Relaxed structures: amorphous SiO2/HfO2 with an oxide layer of 75% Cs and 25% B

Each slab has the added oxide between SiO2 below and HfO2 above. Learned potentials melted, quenched and relaxed it. DFT then relaxed only its middle, for up to 12 steps.

A slab (B2Cs6Hf24O102Si24), relaxed in r2SCAN:
158
Lattice="10.5 0 0 0 10.5 0 0 0 30" pbc="T T F"
O 5.556 5.339 5.262
O 2.915 6.08 5.289
O 3.831 10.454 5.301
O 4.749 7.971 5.383
O 6.627 9.704 5.405
O 1.243 9.675 5.536
O 7.293 3.114 5.814
Si 4.431 6.442 5.767
O 9.223 9.119 5.804
Si 5.069 9.499 5.841
O 1.045 4.351 5.923
O 0.517 7.113 5.921
Si 2.395 0.167 6.099
O 1.891 1.73 6.154
O 9.864 2.401 6.225
Si 1.555 5.878 6.178
Si 6.113 4.17 6.26
Si 0.204 8.68 6.312
Si 7.862 9.688 6.482
Si 0.844 2.901 6.659
O 4.822 3.277 6.733
Si 8.362 2.306 6.791
O 8.015 0.734 6.971
O 4.457 6.346 7.381
O 5.171 9.845 7.44
O 6.718 4.893 7.599
O 2.683 10.059 7.586
O 7.599 8.615 7.697
O 1.917 5.953 7.759
O 0.293 8.938 7.92
Si 4.509 2.993 8.312
O 8.348 3.036 8.262
O 0.941 3.118 8.272
Si 3.371 5.82 8.444
Si 4.021 10.445 8.422
O 3.85 1.557 8.511
Si 7.117 3.914 8.843
O 3.652 4.265 8.862
O 5.891 2.902 9.14
Si 7.612 8.671 9.367
Si 0.197 8.743 9.544
O 3.602 6.777 9.726
Si 0.85 3.259 9.852
O 9.139 8.665 9.884
O 3.969 9.796 9.854
O 6.947 7.348 10.042
O 6.941 10.004 10.015
O 7.322 4.781 10.156
O 0.816 10.078 10.235
O 9.831 2.934 10.277
O 1.292 4.753 10.261
O 0.837 7.409 10.252
O 1.799 2.113 10.517
Si 6.909 6.073 11.064
Si 1.265 0.764 11.248
Si 1.061 6.062 11.187
Si 3.916 6.875 11.315
O 7.813 1.549 11.54
Si 4.012 9.958 11.452
Si 6.965 0.082 11.584
O 5.319 6.061 11.605
Si 9.213 2.383 11.661
O 5.293 0.373 11.864
O 4.08 8.39 11.931
O 2.603 0.134 12.011
O 2.514 6.301 11.988
O 10.439 1.269 12.102
O 10.389 5.755 12.222
O 7.95 5.954 12.28
O 9.01 3.705 12.563
O 7.483 9.638 12.707
B 9.108 5.168 12.789
Cs 9.81 8.376 13.616
Cs 4.847 2.814 14.156
O 9.134 5.373 14.277
Cs 9.474 1.632 14.868
Cs 2.494 8.863 15.01
O 1.898 1.571 15.093
Cs 6.803 8.065 15.345
Cs 1.811 4.995 15.424
B 9.271 5.22 15.64
O 9.306 3.974 16.247
O 4.087 6.793 16.25
O 9.189 9.868 16.188
O 9.498 6.387 16.353
Si 2.331 1.574 16.61
O 3.246 0.253 16.994
O 3.267 2.882 16.974
O 1.053 1.585 17.733
Hf 9.265 10.014 18.039
O 8.533 1.561 18.096
Hf 4.406 6.756 18.095
O 8.18 8.287 18.129
O 5.569 8.578 18.124
O 0.316 4.948 18.242
O 5.577 4.951 18.152
O 0.276 8.51 18.178
Hf 9.302 3.456 18.277
O 8.209 5.12 18.269
O 5.338 1.529 18.407
Hf 9.498 6.731 18.408
Hf 4.287 3.44 18.602
Hf 4.28 10.106 18.603
O 3.111 5.322 18.793
O 3.103 8.219 18.778
Hf 6.919 1.506 19.708
O 7.9 10.234 19.743
Hf 1.343 1.486 19.776
O 2.676 3.03 19.788
Hf 1.495 4.829 19.793
Hf 6.861 5.074 19.789
Hf 6.889 8.433 19.762
Hf 1.454 8.682 19.767
O 2.675 10.487 19.778
O 7.94 3.273 19.875
O 0.114 3.186 20.128
O 0.528 6.759 20.133
O 8.124 6.77 20.091
O 0.146 10.316 20.141
O 5.504 6.768 20.159
O 5.466 3.348 20.284
O 5.455 10.194 20.274
O 1.367 1.512 21.887
O 6.617 1.512 21.885
O 1.368 5.012 21.889
O 6.618 5.014 21.887
O 1.371 8.507 21.892
O 6.619 8.51 21.888
O 4.09 1.52 22.081
O 9.34 1.511 22.079
O 4.089 5.023 22.083
O 9.341 5.015 22.083
O 4.09 8.517 22.082
O 9.342 8.511 22.082
Hf 5.205 3.271 22.369
Hf 10.455 3.263 22.37
Hf 5.208 6.769 22.371
Hf 10.459 6.763 22.375
Hf 5.205 10.268 22.369
Hf 10.456 10.262 22.37
Hf 2.62 1.518 23.471
Hf 7.868 1.511 23.47
Hf 2.62 5.019 23.475
Hf 7.87 5.013 23.472
Hf 2.623 8.516 23.476
Hf 7.871 8.511 23.472
O 1.324 3.268 23.845
O 6.574 3.267 23.843
O 6.578 6.764 23.845
O 1.325 10.268 23.845
O 6.573 10.266 23.844
O 3.766 3.27 23.895
O 9.015 3.26 23.893
O 1.329 6.763 23.85
O 3.772 6.771 23.902
O 9.02 6.764 23.9
O 3.766 10.27 23.894
O 9.015 10.262 23.894

A slab (B2Cs6Hf24O102Si24), relaxed in r2SCAN:
158
Lattice="10.5 0 0 0 10.5 0 0 0 30" pbc="T T F"
O 7.792 6.409 5.287
O 9.318 0.576 5.4
O 6.5 4.325 5.439
O 5.131 6.697 5.394
O 0.735 9.336 5.424
O 4.4 3.028 5.477
O 9.634 3.344 5.57
O 7.236 1.981 5.725
O 1.735 3.892 5.662
O 2.828 7.731 5.684
O 10.344 5.91 5.777
Si 6.416 5.857 5.861
Si 5.953 2.95 6.041
O 9.013 8.357 6.04
Si 8.843 1.992 6.06
Si 9.833 9.723 6.136
Si 0.259 4.372 6.181
Si 9.035 6.769 6.242
Si 2.049 9.017 6.281
Si 3.193 3.701 6.39
O 2.794 10.474 6.389
Si 3.943 6.858 6.497
O 3.531 5.275 6.871
O 3.059 2.506 7.512
O 6.294 5.914 7.49
O 9.304 1.963 7.629
O 5.747 2.725 7.63
Si 2.815 0.906 7.742
O 4.352 7.884 7.733
O 9.842 10.011 7.736
O 0.318 4.396 7.808
O 8.743 6.346 7.815
O 1.593 8.544 7.764
O 1.346 0.961 8.432
Si 10.226 0.905 8.463
O 3.918 0.04 8.627
Si 7.461 5.685 8.592
O 7.516 4.09 8.909
Si 4.189 8.938 8.99
Si 6.294 3.038 9.105
Si 0.535 4.931 9.339
O 1.316 6.363 9.27
Si 1.506 7.96 9.263
O 5.554 8.878 9.835
O 6.821 1.727 9.908
O 2.94 8.403 9.911
O 9.747 1.03 9.97
O 5.078 3.673 9.969
O 7.481 6.457 10.004
O 0.288 8.7 10.019
O 1.388 3.798 10.113
O 9.686 5.152 10.25
O 8.098 9.11 10.537
Si 8.655 6.052 11.113
Si 9.593 8.808 11.095
Si 6.566 8.938 11.091
Si 6.843 1.425 11.51
Si 9.868 1.128 11.562
Si 4.753 3.655 11.564
Si 1.566 3.488 11.732
O 3.227 3.166 11.847
O 9.432 7.341 11.762
O 6.331 10.405 11.834
O 0.662 2.007 11.979
O 8.381 1.639 12.086
O 6.315 7.69 12.108
O 10.007 10.059 12.089
O 5.79 2.489 12.193
O 5.156 5.115 12.157
O 7.77 5.422 12.308
O 1.021 4.555 12.713
Si 6.326 6.127 12.797
Cs 2.879 0.192 13.366
O 6.192 6.213 14.351
Cs 10.111 3.292 14.805
Cs 7.94 8.879 15.038
Cs 5.318 3.113 15.17
O 5.03 9.963 15.177
O 0.289 7.833 15.287
O 2.519 2.548 15.368
Cs 3.483 7.503 15.586
B 0.29 6.737 15.904
B 5.131 0.08 16.327
O 0.322 5.587 16.494
O 6.317 0.395 16.98
O 3.912 0.516 17.045
O 0.689 0.857 17.099
Hf 2.337 1.918 17.099
Cs 7.192 5.503 17.154
O 9.314 6.973 18.282
O 2.001 3.556 18.395
O 4.956 3.598 18.403
O 9.234 3.98 18.425
O 4.914 6.382 18.454
O 1.965 6.232 18.629
O 5.396 8.944 18.581
O 1.924 9.001 18.589
O 8.874 9.672 18.618
Hf 0.047 5.493 18.673
Hf 0.304 10.371 18.823
Hf 6.931 10.389 18.876
Hf 3.595 5.084 19.047
Hf 3.715 10.064 18.954
O 2.314 1.006 19.283
O 7.434 1.751 19.361
O 5.119 0.816 19.719
O 10.391 1.532 19.915
Hf 5.577 2.728 20.046
Hf 8.868 7.893 20.047
Hf 8.874 2.974 20.059
O 7.229 6.745 20.095
Hf 5.429 7.515 20.109
Hf 1.681 2.649 20.219
Hf 1.875 7.646 20.198
O 0.084 6.651 20.396
O 3.596 3.626 20.612
O 0.209 4.022 20.585
O 3.622 6.421 20.607
O 3.616 9.006 20.637
O 0.217 9.186 20.576
O 7.144 9.249 20.587
O 7.134 3.9 20.66
O 1.895 2.711 22.279
O 5.392 2.712 22.279
O 8.893 2.713 22.281
O 1.895 7.963 22.271
O 5.395 7.964 22.271
O 8.896 7.964 22.273
O 1.895 5.238 22.469
O 5.391 5.238 22.466
O 8.893 5.24 22.469
O 1.894 10.49 22.469
O 5.399 10.491 22.468
O 8.898 10.492 22.465
Hf 0.143 4.123 22.76
Hf 3.643 4.121 22.761
Hf 7.142 4.124 22.758
Hf 0.145 9.375 22.755
Hf 3.647 9.375 22.752
Hf 7.148 9.375 22.752
Hf 1.895 1.458 23.863
Hf 5.397 1.459 23.862
Hf 8.896 1.459 23.862
Hf 1.896 6.711 23.856
Hf 5.394 6.711 23.854
Hf 8.895 6.712 23.856
O 0.146 2.754 24.235
O 3.642 2.751 24.237
O 7.14 2.756 24.235
O 0.147 8.005 24.228
O 3.643 8.004 24.224
O 7.145 8.007 24.226
O 0.143 0.31 24.287
O 3.647 0.309 24.282
O 7.149 0.312 24.284
O 0.143 5.564 24.284
O 3.645 5.561 24.286
O 7.142 5.566 24.28

A slab (B2Cs6Hf24O102Si24), relaxed in r2SCAN:
158
Lattice="10.5 0 0 0 10.5 0 0 0 30" pbc="T T F"
O 3.676 7.601 5.256
O 3.082 10.198 5.39
O 2.661 4.949 5.546
O 5.307 5.463 5.471
O 2.122 2.226 5.553
O 0.123 4.007 5.748
O 5.762 9.239 5.763
Si 3.829 6.07 5.853
Si 4.127 9.036 5.935
O 0.396 0.261 5.981
O 7.866 4.524 6.005
O 7.292 7.121 5.996
Si 1.979 0.696 6.129
O 8.884 2.026 6.106
Si 1.704 3.715 6.109
O 8.358 9.813 6.06
Si 9.169 3.607 6.43
Si 6.698 5.622 6.352
Si 7.172 8.71 6.429
Si 9.377 0.523 6.558
O 3.804 6.419 7.436
O 4.008 9.13 7.552
O 2.336 0.606 7.723
O 1.901 3.538 7.712
O 6.119 5.39 7.904
O 9.402 3.874 8.015
O 7.287 8.563 8.063
O 9.405 0.626 8.185
O 8.967 6.445 8.299
Si 3.455 10.267 8.547
Si 4.685 5.792 8.627
Si 9.754 5.168 8.92
O 0.86 5.498 8.972
Si 8.414 7.812 8.973
O 4.608 0.813 9.07
Si 2.041 4.345 9.094
O 9.703 8.778 9.21
O 3.617 4.742 9.27
Si 9.641 10.37 9.541
O 2.704 9.416 9.699
O 5.042 6.747 9.882
O 0.474 0.403 10.262
O 8.378 0.286 10.419
O 1.726 3.448 10.399
O 9.21 4.936 10.416
O 7.772 7.717 10.484
Si 4.862 0.97 10.722
O 3.936 2.24 11.064
O 6.335 1.147 11.253
Si 2.919 9.226 11.274
Si 4.668 6.838 11.447
Si 2.499 2.717 11.613
O 3.282 7.679 11.643
O 4.184 10.206 11.593
Si 0.61 0.367 11.876
Si 7.867 0.602 11.927
Si 9.349 4.538 11.99
Si 7.318 8.126 11.976
O 4.607 5.446 12.223
O 5.773 7.72 12.215
O 1.579 9.519 12.16
O 1.682 1.508 12.302
O 10.21 3.315 12.407
O 7.37 9.645 12.532
O 9.677 0.3 12.572
O 7.791 4.378 12.565
O 9.997 5.894 12.77
O 2.917 3.64 12.874
O 8.105 7.263 13.083
O 7.691 1.71 13.174
Si 4.273 4.368 13.407
B 9.388 6.915 13.422
O 5.57 3.351 13.546
Si 7.226 3.232 13.556
Cs 2.373 7.646 14.541
O 9.966 7.558 14.479
Cs 0.854 4.094 14.752
O 3.89 5.009 14.807
Cs 5.767 0.342 14.977
O 7.692 3.396 15.102
Cs 6.165 6.533 15.29
Cs 9.585 0.403 15.489
O 8.867 5.539 16.204
Hf 9.459 7.355 16.438
O 7.846 8.446 16.821
O 0.767 7.954 16.946
Hf 8.399 3.77 16.987
O 10.161 2.797 17.145
Cs 3.925 3.59 17.361
O 7.312 2.031 17.475
O 6.643 4.043 18.424
O 5.526 6.577 18.502
B 6.8 2.646 18.578
O 9.406 7.135 18.615
O 2.58 6.686 18.719
O 9.532 9.604 18.684
O 9.352 4.561 18.781
O 2.578 9.258 18.782
O 5.843 9.366 18.795
Hf 0.851 8.054 18.936
Hf 7.757 8.491 18.854
Hf 0.045 2.953 19.129
Hf 4.243 7.943 19.198
O 0.992 1.203 19.543
O 4.024 1.226 19.69
O 6.477 1.994 19.696
O 9.088 2.039 19.928
Hf 2.535 0.144 20.243
Hf 5.958 5.391 20.168
O 7.49 6.964 20.236
Hf 9.634 0.216 20.296
Hf 5.743 0.298 20.262
Hf 9.194 5.824 20.285
Hf 2.524 5.556 20.404
O 0.667 6.649 20.438
O 1.024 4.054 20.571
O 4.189 4.284 20.59
O 7.744 9.783 20.618
O 4.236 6.782 20.759
O 0.738 9.403 20.761
O 4.211 9.404 20.822
O 7.693 4.489 20.861
O 2.477 0.171 22.409
O 5.977 0.174 22.403
O 9.468 0.173 22.405
O 2.479 5.423 22.413
O 5.981 5.426 22.415
O 9.47 5.424 22.417
O 2.481 2.894 22.602
O 5.978 2.897 22.607
O 9.476 2.897 22.605
O 2.48 8.144 22.604
O 5.983 8.143 22.608
O 9.479 8.143 22.605
Hf 0.729 4.011 22.894
Hf 4.23 4.01 22.895
Hf 7.727 4.014 22.898
Hf 0.729 9.259 22.89
Hf 4.232 9.258 22.888
Hf 7.729 9.26 22.889
Hf 2.479 1.421 23.992
Hf 5.978 1.42 23.991
Hf 9.475 1.423 23.991
Hf 2.48 6.673 23.996
Hf 5.981 6.673 24.001
Hf 9.479 6.674 24
O 0.722 0.126 24.361
O 4.231 0.124 24.361
O 7.724 0.127 24.363
O 0.73 2.567 24.414
O 4.226 2.566 24.421
O 7.727 2.569 24.421
O 0.73 5.377 24.368
O 4.23 5.376 24.37
O 7.726 5.377 24.379
O 0.73 7.819 24.419
O 4.23 7.818 24.419
O 7.732 7.822 24.423

A slab (B2Cs6Hf24O102Si24), relaxed in r2SCAN:
158
Lattice="10.5 0 0 0 10.5 0 0 0 30" pbc="T T F"
O 2.317 4.683 5.231
O 4.77 3.497 5.424
O 10.159 4.002 5.393
O 4.715 6.122 5.501
O 7.372 3.883 5.783
Si 3.841 4.795 5.823
O 1.594 2.268 6.005
Si 1.159 3.825 6.019
O 6.919 7.622 6.035
O 6.469 1.469 6.256
Si 6.066 3.047 6.307
Si 8.874 3.632 6.345
O 2.811 0.039 6.377
O 8.157 9.908 6.378
Si 5.41 7.195 6.511
O 8.982 2.022 6.638
O 4.389 8.449 6.579
O 9.612 7.793 6.792
Si 7.846 0.887 6.934
Si 8.081 8.376 6.919
Si 2.26 1.358 7.153
Si 3.17 9.232 7.27
O 3.602 4.779 7.422
O 1.856 8.238 7.437
O 1.033 4.197 7.606
O 8.996 4.578 7.667
O 5.712 3.369 7.879
Si 0.318 7.854 7.912
O 3.384 2.216 7.966
O 5.585 6.609 8.026
O 1.217 0.791 8.256
Si 4.162 3.597 8.365
O 7.768 0.681 8.519
Si 10.361 4.846 8.52
O 7.567 8.204 8.478
O 3.718 9.927 8.646
O 0.245 6.421 8.686
O 10.392 9.069 8.889
Si 0.316 0.037 9.268
Si 6.385 7.383 9.284
Si 6.856 0.003 9.745
O 5.839 9.049 9.717
O 3.85 3.935 9.895
O 10.451 4.131 9.938
O 5.478 0.811 10.062
Si 4.414 9.999 10.116
O 10.28 0.765 10.498
O 6.667 6.58 10.548
O 7.891 10.262 10.93
O 3.527 9.673 11.325
Si 0.698 4.146 11.388
Si 3.14 4.065 11.354
O 1.953 5.275 11.416
O 1.878 2.958 11.542
Si 9.082 0.631 11.713
O 8.532 2.148 11.744
O 4.333 4.143 12.414
O 9.969 4.253 12.421
O 7.115 4.103 12.675
Si 8.574 3.341 12.888
O 9.63 10.413 12.956
Cs 8.006 7.542 13.075
Si 5.663 4.266 13.425
Cs 2.194 7.513 13.552
O 5.62 5.707 14.113
O 8.832 2.864 14.34
Cs 6.909 0.399 14.483
O 5.496 3.048 14.501
Cs 0.73 1.557 14.913
O 10.244 7.904 15.008
O 5.853 8.017 15.337
Si 5.48 6.505 15.599
B 4.787 3.006 15.713
O 3.603 3.707 15.762
O 3.873 6.297 15.992
B 10.314 8.808 15.951
Cs 9.197 5.24 16.125
O 9.249 9.819 16.096
Cs 3.725 9.628 16.287
O 5.209 2.212 16.713
O 6.318 5.647 16.686
Si 3.297 4.974 16.797
O 0.858 9.014 16.846
O 1.711 5.137 16.985
O 7.837 1.395 17.104
Si 8.806 0.162 17.391
O 4.199 4.688 18.153
O 10.075 0.537 18.366
Hf 6.275 1.871 18.411
O 7.965 9.829 18.508
O 10.144 3.522 18.637
O 10.302 7.002 18.616
O 4.998 7.334 18.641
O 5.291 10.491 18.61
O 7.14 3.709 18.703
O 2.309 7.133 18.75
O 2.209 0.171 18.753
Hf 6.16 5.548 18.758
O 7.522 7.107 18.787
Hf 1.067 8.709 18.846
O 2.127 3.478 18.918
Hf 1.02 5.327 18.957
Hf 0.958 1.899 19.234
Hf 6.268 8.786 19.186
O 4.751 2.109 19.843
Hf 8.75 3.619 20.134
Hf 3.695 0.178 20.165
Hf 3.653 3.764 20.184
Hf 8.959 7.033 20.195
Hf 3.676 7.17 20.231
Hf 8.929 0.089 20.294
O 7.522 1.671 20.306
O 10.103 8.919 20.258
O 10.029 5.277 20.43
O 4.872 5.401 20.429
O 10.069 1.82 20.645
O 2.275 5.414 20.641
O 7.551 5.353 20.63
O 2.322 8.898 20.618
O 4.821 8.934 20.597
O 2.357 1.796 20.751
O 7.565 8.896 20.757
O 3.44 0.111 22.324
O 8.692 0.104 22.332
O 3.438 3.613 22.328
O 8.689 3.61 22.331
O 3.434 7.12 22.326
O 8.686 7.109 22.33
O 0.915 0.112 22.519
O 6.166 0.111 22.525
O 0.913 3.613 22.52
O 6.165 3.611 22.525
O 0.91 7.113 22.52
O 6.161 7.111 22.522
Hf 2.031 1.862 22.809
Hf 7.281 1.86 22.818
Hf 2.027 5.365 22.811
Hf 7.278 5.363 22.816
Hf 2.03 8.863 22.808
Hf 7.279 8.861 22.815
Hf 4.693 0.11 23.91
Hf 9.948 0.108 23.911
Hf 4.694 3.61 23.912
Hf 9.945 3.61 23.913
Hf 4.69 7.112 23.91
Hf 9.943 7.111 23.912
O 0.595 1.86 24.333
O 3.402 1.863 24.281
O 5.842 1.86 24.338
O 8.655 1.863 24.287
O 0.592 5.362 24.335
O 3.398 5.366 24.281
O 5.839 5.362 24.338
O 8.652 5.363 24.286
O 0.594 8.861 24.335
O 3.401 8.867 24.282
O 5.841 8.859 24.338
O 8.652 8.86 24.288

A slab (B2Cs6Hf24O102Si24), relaxed in r2SCAN:
158
Lattice="10.5 0 0 0 10.5 0 0 0 30" pbc="T T F"
O 1.498 8.148 5.165
O 4.139 8.991 5.294
O 9.318 9.075 5.266
O 6.758 9.815 5.534
O 3.448 6.298 5.584
Si 2.994 7.885 5.768
Si 0.307 8.926 5.956
O 0.81 10.486 6.059
Si 5.265 9.789 6.22
Si 8.231 9.89 6.193
O 5.073 0.924 6.395
O 8.931 0.849 6.584
O 4.364 3.748 6.625
O 0.397 2.699 6.837
Si 3.603 5.219 6.845
Si 0.012 1.104 6.947
Si 4.455 2.186 7.232
O 2.082 4.79 7.276
O 2.952 1.601 7.43
O 2.825 8.132 7.375
O 10.45 8.149 7.374
O 5.263 8.869 7.598
O 8.076 9.159 7.626
Si 1.056 3.74 7.945
O 4.382 6.175 7.953
O 8.307 6.559 8.045
Si 4.171 7.804 8.234
Si 9.045 8.014 8.203
O 0.596 0.721 8.445
O 5.297 2.321 8.631
O 6.665 4.502 8.746
Si 2.056 1.378 8.763
O 10.365 4.466 8.752
O 1.789 2.916 9.186
Si 7.542 5.754 9.304
Si 5.709 3.525 9.587
O 4.061 8.386 9.72
O 9.309 8.616 9.699
O 1.484 8.756 9.676
O 2.911 0.402 9.765
O 4.425 4.348 10.111
O 6.568 6.575 10.324
Si 2.864 9.341 10.276
Si 9.984 4.385 10.413
O 8.643 5.259 10.356
Si 0.147 8.928 10.561
O 6.5 2.745 10.742
O 2.511 6.186 10.723
O 9.662 2.969 11.155
Si 3.664 5.174 11.281
Cs 6.558 9.815 11.254
O 0.29 10.35 11.334
O 0.437 5.136 11.486
O 0.161 7.663 11.553
Si 1.266 6.49 11.745
O 3.004 9.171 11.859
Si 6.304 6.241 11.973
O 4.666 6.175 12.052
Si 6.429 3.061 12.335
O 3.018 4.077 12.274
O 2.307 1.498 12.499
O 6.624 4.669 12.464
Si 0.974 0.545 12.697
O 4.989 2.445 12.832
Si 9.342 2.761 12.8
O 7.723 2.262 12.93
O 6.937 7.339 12.874
Si 3.329 2.699 13.129
O 1.904 7.044 13.157
O 10.225 1.419 13.271
Si 2.545 8.614 13.37
O 9.598 3.977 13.735
O 1.335 9.759 13.656
O 3.673 8.582 14.43
Cs 9.178 6.842 14.462
O 3.098 2.878 14.664
Cs 4.545 5.875 15.281
Cs 0.851 4.084 15.831
Cs 8.078 0.899 16.023
Cs 3.62 0.397 16.082
O 6.17 3.527 17.097
O 8.661 3.58 17.147
O 9.59 8.722 17.057
O 1.578 8.937 17.217
B 7.398 3.928 17.503
B 0.279 9.206 17.503
O 0.075 9.996 18.69
O 3.773 2.002 18.802
O 0.442 2.087 18.811
O 7.367 4.639 18.756
O 3.978 7.244 18.784
O 7.277 7.298 18.811
O 3.783 4.485 18.876
O 3.98 9.742 18.887
O 7.269 9.812 18.893
O 7.401 2.12 18.998
O 0.456 4.578 18.951
Hf 5.494 3.167 19.108
O 0.375 7.466 19.064
Hf 2.288 8.39 19.104
Hf 8.982 8.458 19.14
Hf 9.238 3.222 19.197
Hf 5.633 8.457 19.33
Hf 2.118 3.217 19.351
Hf 0.351 0.613 20.377
Hf 3.848 0.601 20.384
Hf 7.375 0.664 20.407
Hf 3.899 5.836 20.383
Hf 7.352 5.87 20.392
Hf 0.367 5.96 20.418
O 5.553 1.703 20.584
O 2.21 6.944 20.608
O 9.035 6.979 20.62
O 2.101 1.732 20.72
O 9.19 1.739 20.654
O 5.621 6.994 20.733
O 2.061 9.688 20.714
O 5.636 4.431 20.768
O 9.064 4.466 20.819
O 9.127 9.701 20.817
O 2.154 4.454 20.913
O 5.61 9.707 20.905
O 0.367 0.348 22.524
O 3.852 0.341 22.519
O 7.371 0.343 22.524
O 0.368 5.598 22.519
O 3.868 5.594 22.522
O 7.35 5.597 22.524
O 0.362 3.075 22.722
O 3.861 3.065 22.706
O 7.356 3.071 22.712
O 0.367 8.321 22.711
O 3.865 8.317 22.713
O 7.368 8.321 22.721
Hf 2.115 4.188 23.003
Hf 5.607 4.19 23.007
Hf 9.109 4.186 23.004
Hf 2.115 9.438 23.005
Hf 5.614 9.432 23.003
Hf 9.118 9.44 23.011
Hf 0.363 1.602 24.108
Hf 3.859 1.601 24.1
Hf 7.359 1.604 24.102
Hf 7.363 6.85 24.108
Hf 0.366 6.854 24.102
Hf 3.864 6.85 24.106
O 2.111 0.31 24.48
O 5.609 0.31 24.466
O 9.117 0.312 24.482
O 2.116 2.752 24.531
O 5.606 2.75 24.531
O 9.105 2.751 24.53
O 2.116 5.561 24.474
O 5.609 5.558 24.485
O 9.112 5.561 24.471
O 2.114 8.002 24.532
O 5.613 8 24.533
O 9.119 8 24.534

A slab (B2Cs6Hf24O102Si24), relaxed in r2SCAN:
158
Lattice="10.5 0 0 0 10.5 0 0 0 30" pbc="T T F"
O 9.98 6.447 5.216
O 8.835 9.25 5.236
O 8.344 1.584 5.643
O 1.002 4.284 5.562
Si 9.176 7.733 5.854
O 4.013 0.08 6.017
O 3.7 4.014 5.979
O 8.813 4.104 5.957
O 7.734 7.048 6.046
O 5.351 8.254 6.01
O 2.123 1.965 6.082
Si 10.143 5.045 6.056
Si 8.335 0.041 6.165
O 6.27 3.27 6.228
Si 2.203 3.553 6.387
O 1.362 9.98 6.441
Si 7.845 2.907 6.478
O 6.756 10.362 6.504
O 5.545 5.747 6.597
Si 5.262 9.753 6.633
Si 2.582 0.539 6.67
Si 6.294 7.138 6.727
Si 5.084 4.227 6.795
O 10.095 8.07 7.151
O 9.394 0.018 7.42
Si 0.196 9.522 7.506
O 10.331 5.324 7.658
O 1.98 3.914 7.975
O 7.871 2.614 8.093
O 4.989 9.603 8.22
O 2.798 0.661 8.269
O 6.611 7.559 8.274
O 4.756 4.007 8.365
Si 0.583 4.335 8.705
O 10.26 2.956 8.878
O 0.914 9.46 8.955
Si 5.93 8.699 9.234
Si 8.744 2.811 9.444
Si 1.973 0.097 9.555
O 6.879 9.886 9.821
Si 5.082 3.456 9.855
O 6.002 2.092 9.987
O 0.88 5.177 10.022
O 8.507 1.417 10.236
O 1.107 1.188 10.375
O 8.382 4.094 10.372
O 5.388 7.707 10.427
Si 7.003 0.876 10.509
O 5.607 4.843 10.5
O 3.01 9.977 10.633
O 3.776 3.027 10.74
Si 5.715 6.291 11.214
Si 0.729 4.962 11.611
O 7.293 6.283 11.651
Cs 9.873 8.79 11.721
Si 0.908 1.75 11.911
O 0.918 3.38 11.91
Si 8.242 4.885 11.855
O 6.878 0.546 12.072
O 9.78 5.514 12.073
Si 3.729 2.687 12.329
O 1.88 5.869 12.293
Si 3.003 10.128 12.275
O 4.597 6.266 12.413
O 2.584 1.439 12.453
O 10.368 1.048 12.796
O 4.53 10.097 12.787
O 5.055 2.102 12.993
O 7.774 4.055 13.079
Si 3.258 5.63 13.124
O 1.95 9.328 13.063
Si 5.749 0.626 13.248
O 3.412 4.001 13.174
O 3.155 6.165 14.612
O 6.292 0.316 14.671
Cs 6.373 7.825 14.735
Cs 9.315 0.386 15.316
Cs 5.983 4.042 15.269
Cs 9.77 4.524 15.642
Cs 3.146 9.736 15.875
O 2.81 3.805 16.273
Hf 3.004 5.777 16.601
O 8.099 6.71 16.613
O 1.451 1.859 16.834
O 4.528 6.996 16.859
B 2.325 2.849 17.075
O 1.23 6.328 17.078
O 5.045 1.962 17.16
O 7.517 2.187 17.16
B 6.312 1.673 17.489
Hf 7.997 7.028 18.449
O 2.697 2.897 18.493
O 9.825 0.423 18.57
O 10.012 2.965 18.624
O 9.863 8.261 18.606
O 6.384 8.507 18.556
O 2.812 0.334 18.675
O 6.374 0.908 18.723
O 3.541 5.394 18.771
Hf 4.885 6.992 18.835
O 2.684 8.024 18.757
Hf 1.033 1.481 18.924
Hf 8.357 1.729 19.045
O 6.444 5.873 18.981
Hf 0.861 6.952 18.959
Hf 4.366 1.524 19.099
O 9.468 5.761 19.154
Hf 2.824 4.165 20.192
Hf 9.948 4.192 20.223
O 1.213 5.376 20.223
Hf 2.801 9.38 20.208
Hf 9.793 9.48 20.219
Hf 6.44 9.544 20.27
O 4.616 0.034 20.411
O 1.06 0.093 20.416
O 8.115 0.22 20.424
O 1.174 2.838 20.596
O 4.376 2.862 20.558
O 8.294 2.983 20.58
O 4.626 8.028 20.636
O 8.083 8.175 20.646
O 1.013 8.115 20.702
O 2.848 4.042 22.322
O 6.353 4.046 22.324
O 9.849 4.043 22.318
O 2.863 9.295 22.329
O 6.359 9.297 22.334
O 9.854 9.292 22.331
O 2.854 1.519 22.519
O 6.355 1.523 22.525
O 9.854 1.518 22.513
O 2.854 6.772 22.516
O 6.354 6.773 22.524
O 9.854 6.771 22.517
Hf 1.103 2.637 22.803
Hf 4.603 2.637 22.81
Hf 8.106 2.638 22.806
Hf 1.105 7.888 22.811
Hf 4.606 7.889 22.816
Hf 8.106 7.891 22.817
Hf 2.856 0.053 23.911
Hf 6.356 0.055 23.915
Hf 9.856 0.056 23.909
Hf 2.851 5.302 23.903
Hf 6.353 5.303 23.908
Hf 9.852 5.301 23.901
O 1.103 1.205 24.334
O 4.603 1.205 24.339
O 8.109 1.206 24.336
O 1.101 4.012 24.272
O 4.601 4.012 24.277
O 8.103 4.013 24.275
O 1.103 6.452 24.332
O 4.6 6.451 24.339
O 8.105 6.452 24.336
O 1.108 9.263 24.28
O 4.606 9.265 24.285
O 8.106 9.264 24.288
